Relaxed structures from a DFT study of interstitial H near the interface of SiO2 on the polar faces of 4H-SiC

They can include metastable forms and reference structures, such as a clean host or a free molecule. Learned potentials proposed many of the starting structures, and made any amorphous part.

A periodic cell (C91H9O63Si120, charge -1), relaxed in r2SCAN:
283
Lattice="11.0972 0 0 -0.4268 11.089 0 -0.8096 0.6209 25.9901" pbc="T T T"
C 4.069 4.632 0.487
C 4.933 1.633 0.642
C 3.173 7.627 0.614
C 7.959 1.045 0.733
C 0.971 5.302 0.708
C 6.167 6.859 0.681
C 8.275 9.029 0.696
C 2.318 10.569 0.736
C 10.85 0.114 0.757
C 1.887 2.386 0.753
C 10.012 3.055 0.777
C 7.031 3.896 0.781
C 9.19 6.069 0.817
C 0.175 8.287 0.778
C 5.304 9.826 0.758
Si 2.752 5.841 1.149
Si 3.629 2.899 1.231
Si 5.734 5.137 1.309
Si 4.892 8.092 1.31
Si 1.884 8.827 1.317
Si 7.03 10.325 1.265
Si 1.462 0.665 1.373
Si 6.594 2.18 1.35
Si 0.606 3.585 1.378
Si 8.736 4.323 1.394
Si -0.214 6.588 1.446
Si 7.857 7.32 1.352
Si 9.983 9.498 1.372
Si 4.032 11.037 1.368
Si 9.632 1.368 1.49
C 2.74 5.788 3.057
C 6.59 2.153 3.236
C 3.622 2.886 3.159
C 5.707 5.133 3.204
C 7.889 7.319 3.233
C 4.935 8.09 3.163
C 1.864 8.85 3.174
C 7.036 10.321 3.185
C 4.027 11.01 3.244
C 1.464 0.68 3.253
C 9.6 1.392 3.326
C 0.611 3.609 3.257
C 8.736 4.361 3.265
C -0.186 6.583 3.296
C 9.991 9.526 3.253
Si 3.192 1.163 3.846
Si 5.306 3.405 3.834
Si 2.34 4.119 3.796
Si 7.421 5.598 3.847
Si 4.367 6.417 3.84
Si 6.603 8.574 3.817
Si 6.155 0.422 3.851
Si 0.208 1.902 3.911
Si 8.295 2.637 3.884
Si 10.454 4.864 3.884
Si 1.614 7.105 3.868
Si 9.603 7.795 3.879
Si 3.583 9.212 3.87
Si 0.611 10.035 3.858
Si 8.722 10.754 3.889
H 3.175 7.542 4.426
C 5.313 3.378 5.744
C 2.342 4.125 5.725
C 7.444 5.594 5.748
C 6.59 8.565 5.73
C 6.169 0.416 5.752
C 3.183 1.173 5.757
C 0.199 1.898 5.792
C 8.295 2.631 5.77
C 10.441 4.848 5.771
C 4.469 6.326 5.756
C 1.47 7.066 5.776
C 9.582 7.808 5.771
C 3.607 9.312 5.776
C 0.618 10.031 5.766
C 8.722 10.756 5.776
Si 1.481 0.667 6.393
Si 9.578 1.396 6.38
Si 6.583 2.135 6.371
Si 3.611 2.894 6.376
Si 0.641 3.631 6.372
Si 8.728 4.361 6.367
Si 5.735 5.105 6.365
Si 2.761 5.846 6.384
Si -0.224 6.577 6.376
Si 7.863 7.328 6.356
Si 4.883 8.063 6.37
Si 1.904 8.794 6.389
Si 10.01 9.531 6.39
Si 7.012 10.275 6.386
Si 4.035 11.026 6.386
C 7.86 7.332 8.242
C 1.478 0.671 8.293
C 9.576 1.392 8.26
C 6.581 2.127 8.263
C 3.612 2.887 8.287
C 0.644 3.629 8.261
C 8.73 4.357 8.255
C 5.731 5.107 8.258
C 2.757 5.839 8.292
C -0.221 6.58 8.261
C 4.887 8.065 8.275
C 1.903 8.8 8.289
C 10.01 9.536 8.284
C 7.013 10.28 8.288
C 4.034 11.024 8.294
Si 6.993 3.856 8.844
Si 9.158 6.114 8.834
Si 7.873 0.917 8.914
Si 4.882 1.653 8.938
Si 1.909 2.402 8.922
Si 10.039 3.108 8.851
Si 4.034 4.608 8.92
Si 1.05 5.348 8.913
Si 6.163 6.83 8.892
Si 3.187 7.567 8.917
Si 0.195 8.301 8.904
Si 8.295 9.046 8.902
Si 5.307 9.785 8.922
Si 2.33 10.524 8.917
Si -0.665 11.266 8.907
C 10.05 3.096 10.719
C 6.984 3.847 10.7
C 9.157 6.119 10.688
C 7.877 0.922 10.833
C 1.906 2.41 10.837
C 4.037 4.609 10.835
C 1.048 5.343 10.831
C 6.164 6.83 10.796
C 3.19 7.569 10.831
C 0.19 8.296 10.802
C 8.294 9.046 10.806
C 5.308 9.785 10.834
C 2.325 10.526 10.812
C -0.669 11.275 10.806
C 4.879 1.652 10.876
Si 8.73 4.354 11.114
Si 1.47 0.676 11.416
Si 5.77 5.092 11.398
Si -0.261 6.562 11.406
Si 7.879 7.3 11.398
Si 1.894 8.8 11.426
Si 10.011 9.543 11.404
Si 7.019 10.28 11.447
Si 9.586 1.426 11.457
Si 6.604 2.163 11.458
Si 3.599 2.902 11.505
Si 0.602 3.622 11.462
Si 2.762 5.844 11.461
Si 4.899 8.061 11.469
Si 4.02 10.999 11.484
C 8.737 4.339 12.84
C 1.474 0.678 13.278
C 5.813 5.08 13.285
C -0.288 6.535 13.314
C 7.898 7.272 13.301
C 1.875 8.797 13.306
C 10.013 9.559 13.28
C 7.019 10.28 13.341
C 9.582 1.453 13.444
C 6.618 2.176 13.398
C 0.563 3.626 13.423
C 2.781 5.859 13.373
C 4.916 8.055 13.42
C 4.017 10.981 13.411
C 3.581 2.92 13.475
Si 7.634 5.439 13.813
Si 8.354 2.879 13.896
Si 10.194 4.793 13.867
Si 4.551 6.298 13.935
Si 1.418 7.073 13.909
Si 9.594 7.816 13.863
Si 0.615 10.046 13.898
Si 8.727 10.779 13.943
Si 6.167 0.427 13.974
Si 3.161 1.147 13.973
Si 0.224 1.874 14.004
Si 5.345 3.412 13.974
Si 6.659 8.527 13.977
Si 3.554 9.217 14.041
Si 2.245 4.195 14.053
C 8.717 4.407 15.166
H 1.259 7.148 15.357
O 9.535 7.95 15.497
O 0.669 10.213 15.548
O 6.053 0.427 15.594
O 2.958 1.027 15.608
O 5.506 3.621 15.611
O 4.785 6.162 15.57
O 6.984 8.567 15.614
O 8.731 10.524 15.579
O 0.428 1.661 15.669
O 1.992 4.479 15.674
O 3.323 8.943 15.663
Si 8.483 9.012 16.145
Si 1.531 0.546 16.234
H 8.697 4.448 16.252
Si 5.181 4.911 16.534
H 10.394 1.75 17.089
Si 2.395 5.13 17.11
O 2.438 6.747 17.114
Si 3.078 8.243 17.12
Si 6.216 0.747 17.152
O 7.442 1.785 17.319
O 3.876 4.567 17.427
O 6.272 5.278 17.666
O 8.749 8.962 17.715
O 4.879 1.458 17.75
O 4.544 8.171 17.787
O 1.225 11.504 17.836
O 6.074 10.407 17.88
O 10.011 1.531 17.951
O 2.096 9.105 18.079
O 1.493 4.576 18.335
Si 8.602 2.152 18.386
O 8.718 3.774 18.522
Si 5.572 9.064 18.643
O 8.944 6.481 18.705
Si 8.387 7.988 18.949
Si 1.475 10.325 18.949
O 6.774 8.066 19.058
Si 4.55 2.212 19.152
O 2.987 2.596 19.284
Si 5.879 5.036 19.262
O 5.483 3.481 19.424
Si 8.7 5.075 19.49
O 0.057 10.012 19.645
Si 1.877 3.699 19.661
H 4.83 5.932 19.737
O 8.157 1.446 19.774
O 4.832 9.544 19.981
O 7.225 5.228 20.143
O 0.521 2.992 20.198
O 2.495 10.67 20.182
O 4.965 1.154 20.293
O 9.045 8.585 20.284
O 9.801 4.868 20.645
Si 4.051 10.759 20.683
Si 10.091 9.69 20.823
O 2.43 4.649 20.88
Si 8.663 1.163 21.279
Si -0.519 3.6 21.3
O 9.253 10.986 21.306
O 9.515 2.475 21.722
O 1.042 6.69 21.751
O -0.223 9.025 22.072
O 7.342 0.928 22.2
Si 1.652 5.246 22.184
O 4.523 10.659 22.226
O 0.41 4.212 22.498
Si 0.194 7.634 22.763
Si 5.622 11.521 23.073
O 9.954 6.804 23.197
O 2.539 5.506 23.505
O 5.217 1.57 23.821
O 1.152 7.909 24.038
O 8.825 4.462 24.085
O 4.124 3.7 24.209
O 2.628 1.589 24.346
O 9.754 2.036 24.311
O 5.086 5.995 24.283
O 3.942 8.188 24.257
O 6.68 8.254 24.26
O 2.375 10.116 24.312
O 8.712 10.38 24.325
O 6.17 10.657 24.303
O -0.001 11.258 24.316
Si 9.575 5.882 24.469
Si 3.694 5.175 24.607
Si 4.078 2.208 24.752
Si 5.328 7.513 24.812
Si 2.447 8.565 24.765
Si 7.322 9.67 24.837
Si 1.501 11.328 24.892
Si 9.634 11.633 24.887
Si 8.791 3.13 25.045
O 7.437 2.152 25.32
O -0.107 5.667 25.268
O 8.532 6.76 25.352
H 0.996 3.021 25.647
H 6.253 4.508 25.676
H -0.68 8.848 25.675
H 4.461 10.48 25.657

A periodic cell (C91H9O63Si120, charge +1), relaxed in r2SCAN:
283
Lattice="11.0972 0 0 -0.4268 11.089 0 -0.8096 0.6209 25.9901" pbc="T T T"
C 4.059 4.626 0.491
C 4.928 1.627 0.637
C 3.165 7.618 0.615
C 7.956 1.034 0.725
C 1.882 2.376 0.748
C 0.964 5.294 0.704
C 6.151 6.858 0.691
C 8.271 9.022 0.691
C 2.313 10.555 0.746
C 10.846 0.107 0.751
C 10.007 3.044 0.772
C 7.027 3.882 0.767
C 9.172 6.059 0.794
C 0.176 8.285 0.786
C 5.298 9.809 0.774
Si 2.751 5.841 1.136
Si 3.623 2.891 1.217
Si 6.591 2.167 1.334
Si 5.733 5.123 1.278
Si 7.846 7.317 1.335
Si 4.871 8.078 1.318
Si 1.891 8.814 1.317
Si 7.029 10.316 1.255
Si 4.029 11.037 1.346
Si 1.454 0.655 1.363
Si 0.599 3.571 1.363
Si 8.732 4.309 1.373
Si -0.239 6.578 1.397
Si 9.976 9.496 1.359
Si 9.628 1.359 1.48
C 2.747 5.826 3.102
C 6.591 2.145 3.227
C 3.619 2.89 3.152
C 0.615 3.602 3.249
C 5.725 5.105 3.186
C 7.87 7.315 3.224
C 4.87 8.066 3.213
C 1.895 8.792 3.222
C 9.995 9.518 3.249
C 7.029 10.306 3.182
C 4.03 11.03 3.233
C 1.465 0.662 3.251
C 9.598 1.383 3.319
C 8.731 4.351 3.252
C -0.244 6.561 3.258
Si 1.469 7.04 3.748
Si 3.182 1.173 3.845
Si 5.308 3.38 3.832
Si 2.338 4.109 3.803
Si 7.435 5.59 3.842
Si 4.447 6.33 3.807
Si 6.587 8.568 3.826
Si 3.602 9.306 3.846
Si 6.169 0.424 3.85
Si 0.204 1.89 3.907
Si 8.295 2.627 3.878
Si 10.44 4.835 3.872
Si 9.573 7.804 3.868
Si 0.611 10.023 3.861
Si 8.719 10.749 3.887
H 2.491 7.586 5.519
C 6.171 0.417 5.748
C 5.316 3.378 5.738
C 2.345 4.093 5.724
C 7.446 5.597 5.738
C 4.447 6.333 5.726
C 1.541 7.04 5.696
C 6.588 8.563 5.73
C 3.184 1.165 5.754
C 0.194 1.902 5.786
C 8.303 2.637 5.763
C 10.465 4.871 5.758
C 9.596 7.814 5.759
C 3.594 9.303 5.763
C 0.6 10.05 5.767
C 8.717 10.757 5.772
Si 1.477 0.695 6.407
Si 9.575 1.397 6.387
Si 6.591 2.14 6.378
Si 3.624 2.876 6.388
Si 0.639 3.625 6.383
Si 8.733 4.367 6.371
Si 5.739 5.104 6.361
Si 2.797 5.752 6.412
Si -0.239 6.592 6.386
Si 7.864 7.326 6.363
Si 4.892 8.061 6.383
Si 9.993 9.542 6.404
Si 7.012 10.278 6.397
Si 4.045 11.038 6.395
Si 1.887 8.946 6.469
C 8.738 4.363 8.245
C 5.731 5.113 8.244
C -0.197 6.593 8.242
C 7.867 7.337 8.236
C 1.48 0.677 8.294
C 9.578 1.395 8.258
C 6.586 2.131 8.26
C 3.618 2.886 8.287
C 0.646 3.632 8.259
C 2.762 5.837 8.286
C 4.889 8.066 8.269
C 1.903 8.806 8.304
C 10.01 9.541 8.284
C 7.014 10.283 8.287
C 4.037 11.024 8.289
Si 6.999 3.861 8.845
Si 9.163 6.117 8.833
Si 7.876 0.921 8.925
Si 1.913 2.408 8.936
Si 10.041 3.109 8.86
Si 4.045 4.603 8.934
Si 1.055 5.343 8.925
Si 6.17 6.832 8.899
Si 3.199 7.564 8.928
Si 0.187 8.311 8.924
Si 8.294 9.051 8.914
Si 5.312 9.789 8.934
Si 2.338 10.546 8.941
Si -0.665 11.274 8.92
Si 4.89 1.657 8.95
C 10.053 3.099 10.718
C 6.989 3.853 10.694
C 9.168 6.125 10.678
C 7.88 0.927 10.832
C 1.91 2.415 10.838
C 4.042 4.613 10.833
C 1.053 5.348 10.827
C 6.17 6.834 10.791
C 3.194 7.571 10.826
C 0.194 8.3 10.802
C 8.297 9.05 10.804
C 5.311 9.788 10.833
C 2.329 10.531 10.816
C -0.666 11.279 10.807
C 4.884 1.655 10.875
Si 8.736 4.359 11.117
Si 1.472 0.682 11.428
Si 5.776 5.096 11.406
Si -0.256 6.565 11.417
Si 7.885 7.304 11.404
Si 1.898 8.804 11.437
Si 10.013 9.55 11.415
Si 9.588 1.431 11.469
Si 6.61 2.168 11.466
Si 3.604 2.904 11.517
Si 0.605 3.625 11.473
Si 2.767 5.847 11.471
Si 4.905 8.064 11.479
Si 7.022 10.284 11.456
Si 4.027 11.003 11.497
C 8.741 4.345 12.84
C 1.478 0.682 13.279
C 5.818 5.084 13.282
C -0.283 6.539 13.313
C 7.903 7.275 13.297
C 1.88 8.801 13.306
C 10.018 9.564 13.28
C 7.022 10.284 13.341
C 9.586 1.458 13.443
C 6.622 2.181 13.396
C 0.567 3.63 13.421
C 2.785 5.863 13.372
C 4.921 8.058 13.417
C 4.021 10.984 13.412
C 3.585 2.925 13.474
Si 7.638 5.443 13.817
Si 8.357 2.884 13.9
Si 10.197 4.798 13.871
Si 4.557 6.302 13.941
Si 1.423 7.077 13.915
Si 9.597 7.821 13.868
Si 0.62 10.051 13.905
Si 8.73 10.783 13.95
Si 6.17 0.432 13.982
Si 3.166 1.151 13.98
Si 0.228 1.879 14.011
Si 5.35 3.417 13.981
Si 6.664 8.531 13.981
Si 2.248 4.199 14.06
Si 3.558 9.22 14.05
C 8.72 4.412 15.166
H 1.26 7.152 15.361
O 9.539 7.954 15.497
O 0.673 10.219 15.549
O 6.052 0.435 15.594
O 2.961 1.032 15.609
O 5.513 3.628 15.61
O 4.794 6.165 15.568
O 6.99 8.569 15.612
O 8.735 10.526 15.58
O 0.434 1.667 15.669
O 1.99 4.485 15.672
O 3.326 8.942 15.663
Si 1.534 0.552 16.242
Si 8.487 9.016 16.154
H 8.7 4.452 16.252
Si 5.185 4.916 16.541
H 10.404 1.762 17.118
Si 2.395 5.133 17.115
O 2.439 6.749 17.106
Si 3.079 8.245 17.127
Si 6.221 0.746 17.159
O 7.446 1.787 17.315
O 3.876 4.567 17.421
O 6.276 5.284 17.668
O 8.756 8.966 17.719
O 4.883 1.449 17.761
O 4.544 8.175 17.791
O 1.226 11.511 17.841
O 6.085 10.402 17.871
O 10.009 1.522 17.967
O 2.091 9.11 18.074
O 1.494 4.577 18.337
Si 8.6 2.155 18.389
O 8.724 3.777 18.515
Si 5.58 9.064 18.643
O 8.952 6.484 18.699
Si 8.391 7.987 18.951
Si 1.476 10.327 18.951
O 6.778 8.063 19.055
Si 4.557 2.213 19.158
O 2.994 2.599 19.287
Si 5.886 5.039 19.267
O 5.492 3.482 19.42
Si 8.705 5.078 19.484
O 0.058 10.017 19.649
Si 1.88 3.697 19.66
H 4.834 5.932 19.74
O 8.143 1.457 19.778
O 4.848 9.553 19.983
O 7.234 5.23 20.144
O 0.527 2.988 20.205
O 2.499 10.668 20.182
O 4.966 1.163 20.309
O 9.046 8.585 20.288
O 9.807 4.871 20.64
Si 4.054 10.762 20.677
Si 10.087 9.698 20.817
O 2.431 4.651 20.882
Si 8.661 1.17 21.275
Si -0.52 3.601 21.294
O 9.248 10.992 21.31
O 9.513 2.48 21.729
O 1.051 6.706 21.75
O -0.231 9.039 22.08
O 7.349 0.929 22.217
Si 1.644 5.252 22.17
O 4.516 10.656 22.23
O 0.403 4.224 22.499
Si 0.188 7.643 22.747
Si 5.619 11.517 23.062
O 9.958 6.8 23.19
O 2.526 5.518 23.507
O 5.219 1.563 23.832
O 1.13 7.915 24.049
O 8.819 4.457 24.089
O 4.106 3.696 24.214
O 9.764 2.03 24.311
O 5.083 5.983 24.307
O 3.932 8.174 24.26
O 6.676 8.241 24.273
O 2.389 10.113 24.327
O 8.707 10.369 24.327
O 6.155 10.65 24.309
O -0.004 11.23 24.325
O 2.614 1.583 24.361
Si 9.583 5.872 24.449
Si 3.678 5.173 24.59
Si 4.071 2.2 24.737
Si 2.436 8.556 24.749
Si 5.318 7.508 24.806
Si 7.312 9.667 24.824
Si 1.496 11.315 24.888
Si 9.629 11.622 24.872
Si 8.791 3.118 25.03
O 7.441 2.135 25.319
O -0.103 5.648 25.269
O 8.544 6.761 25.338
H 0.992 3.006 25.642
H 6.249 4.491 25.662
H -0.652 8.867 25.68
H 4.457 10.439 25.671

A periodic cell (C91H9O63Si120, net moment 1 μB), relaxed in r2SCAN:
283
Lattice="11.0972 0 0 -0.4268 11.089 0 -0.8096 0.6209 25.9901" pbc="T T T"
C 4.059 4.617 0.445
C 4.934 1.641 0.633
C 6.186 6.872 0.639
C 3.161 7.643 0.573
C 7.964 1.04 0.728
C 7.046 3.881 0.729
C 0.969 5.299 0.681
C 8.281 9.028 0.685
C 5.307 9.834 0.739
C 2.32 10.564 0.742
C 10.852 0.114 0.754
C 1.886 2.382 0.751
C 10.015 3.052 0.775
C 9.187 6.066 0.804
C 0.183 8.291 0.792
Si 2.755 5.855 1.092
Si 3.627 2.901 1.211
Si 5.744 5.132 1.214
Si 6.599 2.179 1.333
Si 7.859 7.322 1.332
Si 4.882 8.09 1.255
Si 1.898 8.821 1.319
Si 7.034 10.321 1.254
Si 4.037 11.046 1.346
Si 1.461 0.662 1.369
Si 0.609 3.583 1.369
Si 8.738 4.317 1.375
Si -0.218 6.583 1.418
Si 9.984 9.501 1.366
Si 9.635 1.367 1.486
C 5.769 5.071 3.139
C 2.676 5.823 3.063
Si 4.442 6.337 3.118
C 6.594 2.151 3.226
C 3.62 2.906 3.154
C 7.868 7.318 3.224
C 4.889 8.122 3.162
C 1.908 8.801 3.221
C 7.034 10.309 3.182
C 4.034 11.038 3.231
C 1.47 0.667 3.253
C 9.601 1.388 3.324
C 0.617 3.607 3.254
C 8.734 4.356 3.254
C -0.227 6.572 3.279
C 10 9.521 3.252
Si 3.186 1.182 3.848
Si 5.31 3.387 3.834
Si 2.335 4.126 3.815
Si 7.436 5.594 3.847
Si 1.491 7.071 3.844
Si 6.588 8.571 3.829
Si 6.172 0.428 3.851
Si 0.209 1.895 3.913
Si 8.297 2.633 3.883
Si 10.444 4.843 3.883
Si 9.578 7.803 3.88
Si 3.607 9.307 3.856
Si 0.62 10.024 3.873
Si 8.725 10.751 3.891
H 4.407 6.381 4.909
C 5.313 3.389 5.745
C 2.345 4.134 5.737
C 7.437 5.597 5.747
C 1.497 7.071 5.749
C 6.585 8.565 5.739
C 6.17 0.42 5.751
C 3.185 1.177 5.758
C 0.202 1.898 5.792
C 8.297 2.633 5.769
C 10.441 4.85 5.768
C 9.582 7.807 5.768
C 3.611 9.302 5.761
C 0.623 10.029 5.773
C 8.724 10.756 5.777
C 4.455 6.351 5.995
Si 1.482 0.67 6.404
Si 9.579 1.397 6.388
Si 6.587 2.14 6.38
Si 3.613 2.897 6.39
Si 0.638 3.63 6.384
Si 8.728 4.361 6.376
Si 5.754 5.091 6.419
Si 2.728 5.837 6.45
Si -0.22 6.579 6.374
Si 7.862 7.329 6.368
Si 4.894 8.106 6.439
Si 1.909 8.798 6.394
Si 10.01 9.532 6.4
Si 7.016 10.282 6.397
Si 4.038 11.031 6.392
C 7.86 7.335 8.248
C 1.479 0.673 8.297
C 9.577 1.394 8.263
C 6.582 2.13 8.269
C 3.613 2.891 8.294
C 0.643 3.631 8.267
C 8.73 4.359 8.258
C 5.737 5.105 8.291
C 2.742 5.841 8.331
C -0.215 6.584 8.256
C 4.89 8.085 8.318
C 1.907 8.799 8.289
C 10.011 9.538 8.288
C 7.014 10.284 8.295
C 4.035 11.026 8.295
Si 9.16 6.117 8.841
Si 7.875 0.921 8.926
Si 1.909 2.404 8.935
Si 10.039 3.108 8.862
Si 6.999 3.854 8.868
Si 4.032 4.608 8.946
Si 1.04 5.346 8.942
Si 6.167 6.836 8.918
Si 3.185 7.573 8.946
Si 0.196 8.303 8.913
Si 8.296 9.05 8.915
Si 2.331 10.527 8.926
Si -0.664 11.269 8.917
Si 4.882 1.657 8.95
Si 5.311 9.8 8.953
C 10.05 3.098 10.726
C 6.988 3.847 10.717
C 9.159 6.122 10.693
C 7.878 0.925 10.84
C 1.906 2.413 10.844
C 1.043 5.345 10.848
C 6.166 6.833 10.813
C 3.19 7.573 10.848
C 0.192 8.298 10.806
C 8.294 9.048 10.813
C 2.326 10.528 10.817
C -0.669 11.277 10.812
C 4.88 1.655 10.883
C 4.037 4.612 10.85
C 5.31 9.794 10.853
Si 8.733 4.357 11.128
Si 1.471 0.679 11.426
Si 5.772 5.094 11.417
Si -0.262 6.565 11.422
Si 7.882 7.303 11.413
Si 1.893 8.804 11.441
Si 10.012 9.546 11.415
Si 9.586 1.428 11.47
Si 6.606 2.164 11.474
Si 3.599 2.903 11.52
Si 0.6 3.623 11.478
Si 2.76 5.847 11.48
Si 4.9 8.066 11.489
Si 7.021 10.284 11.463
Si 4.019 11.004 11.5
C 8.74 4.343 12.853
C 1.474 0.681 13.285
C 5.814 5.083 13.298
C -0.288 6.539 13.325
C 7.9 7.275 13.311
C 1.874 8.801 13.315
C 10.014 9.563 13.287
C 6.618 2.178 13.409
C 0.563 3.628 13.431
C 2.78 5.862 13.385
C 4.917 8.059 13.432
C 7.02 10.283 13.351
C 4.016 10.984 13.42
C 9.583 1.456 13.451
C 3.581 2.922 13.483
Si 7.636 5.441 13.828
Si 8.355 2.882 13.909
Si 10.195 4.797 13.881
Si 1.418 7.078 13.922
Si 9.594 7.821 13.877
Si 0.615 10.049 13.909
Si 6.165 0.428 13.986
Si 3.161 1.15 13.984
Si 0.224 1.877 14.014
Si 5.345 3.414 13.989
Si 4.551 6.301 13.95
Si 6.66 8.531 13.99
Si 8.728 10.782 13.954
Si 2.245 4.197 14.063
Si 3.553 9.22 14.055
C 8.718 4.41 15.178
H 1.255 7.154 15.368
O 9.537 7.956 15.508
O 6.044 0.424 15.601
O 2.956 1.03 15.616
O 5.503 3.624 15.622
O 4.784 6.164 15.581
O 6.985 8.571 15.624
O 0.667 10.217 15.556
O 8.732 10.528 15.588
O 0.429 1.666 15.676
O 1.988 4.479 15.679
O 3.319 8.944 15.672
Si 1.529 0.55 16.245
Si 8.483 9.018 16.158
H 8.698 4.45 16.263
Si 5.176 4.913 16.548
H 10.399 1.762 17.106
Si 2.388 5.131 17.117
O 2.431 6.747 17.117
Si 3.072 8.242 17.13
Si 6.214 0.744 17.161
O 7.44 1.783 17.314
O 3.869 4.569 17.435
O 6.266 5.28 17.679
O 8.747 8.968 17.727
O 4.878 1.453 17.762
O 4.538 8.171 17.795
O 1.222 11.508 17.845
O 6.075 10.404 17.884
O 10.006 1.53 17.959
O 2.088 9.106 18.083
O 1.48 4.57 18.332
Si 8.595 2.154 18.384
O 8.711 3.775 18.517
Si 5.569 9.062 18.648
O 8.938 6.482 18.703
Si 8.38 7.986 18.954
Si 1.469 10.325 18.954
O 6.768 8.062 19.062
Si 4.545 2.211 19.16
O 2.981 2.591 19.283
Si 5.874 5.036 19.275
O 5.477 3.48 19.433
Si 8.694 5.076 19.486
O 0.047 10.014 19.643
Si 1.867 3.69 19.653
O 8.141 1.451 19.772
H 4.826 5.932 19.751
O 4.829 9.546 19.986
O 0.514 2.982 20.198
O 7.224 5.226 20.151
O 2.486 10.665 20.19
O 4.953 1.157 20.307
O 9.036 8.582 20.291
O 9.799 4.867 20.639
Si 4.043 10.757 20.684
Si 10.079 9.695 20.817
O 2.42 4.647 20.868
Si 8.654 1.167 21.273
Si -0.528 3.597 21.292
O 9.242 10.99 21.304
O 9.503 2.478 21.724
O 1.029 6.694 21.732
O -0.234 9.036 22.071
O 7.338 0.929 22.203
Si 1.636 5.248 22.16
O 4.516 10.653 22.231
O 0.399 4.216 22.492
Si 0.181 7.638 22.74
Si 5.618 11.515 23.066
O 9.944 6.806 23.184
O 2.529 5.513 23.481
O 5.216 1.557 23.832
O 1.145 7.914 24.018
O 8.805 4.462 24.085
O 4.132 3.698 24.178
O 3.942 8.201 24.233
O 6.692 8.258 24.221
O 9.771 2.044 24.31
O 5.079 6 24.265
O 2.38 10.134 24.291
O 8.717 10.383 24.32
O 6.169 10.657 24.304
O -0.001 11.25 24.321
O 2.616 1.602 24.36
Si 9.564 5.881 24.448
Si 3.687 5.17 24.564
Si 4.076 2.213 24.738
Si 2.441 8.579 24.722
Si 5.335 7.525 24.766
Si 7.327 9.67 24.817
Si 1.5 11.33 24.888
Si 9.634 11.636 24.878
Si 8.795 3.126 25.037
O 7.453 2.131 25.318
O -0.122 5.649 25.252
O 8.534 6.769 25.342
H 0.991 3.014 25.646
H 6.295 4.46 25.626
H 4.473 10.507 25.638
H -0.648 8.866 25.686
